Relaxed surfaces of Sc3Bi2S4Ca3 (P-3m1)

Miller indices refer to the conventional cell with roughly a = 4.0 Å, c = 19.8 Å. A slab's termination, or an adsorbate's site, needn't be the most stable one. Unless it was free, the lattice is the bulk crystal's, which may come from another functional.

A (01-14) slab (8 Bi, 12 Ca, 16 S and 12 Sc atoms), relaxed in r2SCAN with the first 24 atoms held:
48
Lattice="4.0242 0 0 0 24.3851 0 0 0 23.9391" pbc="T T F"
Sc 2.012 6.301 10.369
Sc 2.012 1.992 10.54
Bi 0 4.15 10.452
S 0 8.141 10.503
Ca 2.012 10.181 10.498
S 0 12.171 10.527
Ca 2.012 14.185 10.54
S 0 16.199 10.552
Ca 2.012 18.189 10.582
S 0 20.229 10.576
Bi 0 24.22 10.627
Sc 2.012 22.069 10.71
Sc 0 8.293 13.229
Bi 2.012 6.142 13.312
Sc 0 3.985 13.399
S 2.012 10.133 13.363
Ca 0 12.173 13.357
S 2.012 14.163 13.387
Ca 0 16.177 13.399
S 2.012 18.191 13.412
Ca 0 20.181 13.441
S 2.012 22.221 13.436
Bi 2.012 1.827 13.487
Sc 0 24.061 13.57
Bi 2.012 2.126 7.305
Bi 2.012 22.176 7.475
S 2.012 10.199 7.638
Sc 0 4.294 7.674
S 2.012 6.154 7.663
Ca 0 8.214 7.74
S 2.012 14.239 7.672
Ca 0 12.212 7.751
Ca 0 16.229 7.796
S 2.012 18.307 7.779
Sc 0 24.356 7.76
Sc 0 20.139 8.042
Sc 2.012 10.223 15.897
Ca 2.012 14.133 16.143
Sc 2.012 6.006 16.179
S 0 12.055 16.16
Ca 2.012 18.15 16.188
Ca 2.012 22.148 16.199
Sc 2.012 1.683 16.265
S 0 16.123 16.267
S 0 20.163 16.301
S 0 24.208 16.276
Bi 0 8.186 16.464
Bi 0 3.85 16.634

A (01-13) slab (16 Bi, 24 Ca, 32 S and 24 Sc atoms), relaxed in r2SCAN:
96
Lattice="8.0484 0 0 -2.0121 22.5746 0 0 0 27.375" pbc="T T F"
Bi 2.156 2.521 7.244
Bi 5.892 2.521 7.244
Sc 0 0.874 7.481
Sc 0 4.454 8.159
Sc 4.024 4.554 8.161
S 2.002 6.254 8.479
S 6.046 6.254 8.479
Ca 0 8.214 8.783
Ca 4.024 8.214 8.793
S 2.012 10.159 8.858
S 6.036 10.159 8.858
Ca 0.001 12.12 9.171
Ca 4.023 12.119 9.174
S 2.012 14.124 9.308
S 6.036 14.119 9.309
Ca -0.009 16.061 9.69
Ca 4.033 16.061 9.689
S 2.012 18.087 9.908
S 6.036 18.115 9.895
Bi 2.012 21.957 9.94
Bi 6.036 21.936 9.966
Sc 2.047 1.59 10.301
Sc 6.002 1.59 10.301
Sc 0.061 19.848 10.366
Sc 3.963 19.848 10.366
Bi 4.024 3.743 10.842
Bi 0 3.732 10.862
Sc 2.013 5.924 11.19
Sc 6.035 5.924 11.19
S 0 7.723 11.537
S 4.024 7.724 11.537
Ca 2.012 9.743 11.679
Ca 6.036 9.744 11.679
S 0 11.728 11.913
S 4.024 11.726 11.919
Ca 2.013 13.72 12.136
Ca 6.035 13.718 12.139
S -0.001 15.7 12.427
S 4.025 15.701 12.426
Ca 2.012 17.668 12.695
Ca 6.037 17.675 12.676
S -0.002 19.708 12.898
S 4.026 19.708 12.898
Sc 2.012 21.521 13.115
Sc 6.036 21.534 13.125
Bi 2.017 1.095 13.261
Bi 6.031 1.095 13.261
Sc 0 3.219 13.691
Sc 4.024 3.237 13.684
Bi 2.007 5.361 14.114
Bi 6.041 5.361 14.114
Sc 4.024 7.497 14.25
Sc 0 7.509 14.26
S 2.014 9.322 14.477
S 6.035 9.323 14.477
Ca 0 11.363 14.68
Ca 4.024 11.356 14.699
S 2.013 13.331 14.948
S 6.035 13.33 14.949
Ca -0.001 15.31 15.239
Ca 4.025 15.313 15.236
S 2.012 17.303 15.462
S 6.037 17.305 15.456
Ca 0 19.288 15.696
Ca 4.024 19.287 15.696
S 2.012 21.308 15.838
S 6.036 21.307 15.838
Sc 2.011 0.532 16.185
Sc 6.037 0.532 16.185
Bi 0 2.713 16.533
Bi 4.024 2.724 16.513
Sc 1.951 9.182 17.009
Sc 6.097 9.182 17.009
Sc 1.977 4.866 17.074
Sc 6.071 4.866 17.074
Bi 0 7.074 17.435
Bi 4.024 7.095 17.409
S 0 10.944 17.467
S 4.024 10.916 17.48
Ca 2.021 12.97 17.685
Ca 6.027 12.97 17.686
S 0 14.907 18.067
S 4.025 14.912 18.066
Ca 2.011 16.911 18.204
Ca 6.038 16.911 18.201
S 0 18.872 18.517
S 4.024 18.871 18.517
Ca 2.012 20.817 18.592
Ca 6.036 20.817 18.582
S 2.022 0.202 18.896
S 6.026 0.202 18.896
Sc 0 1.902 19.214
Sc 4.024 2.002 19.216
Sc 4.024 5.583 19.894
Bi 1.868 3.935 20.131
Bi 6.181 3.935 20.131
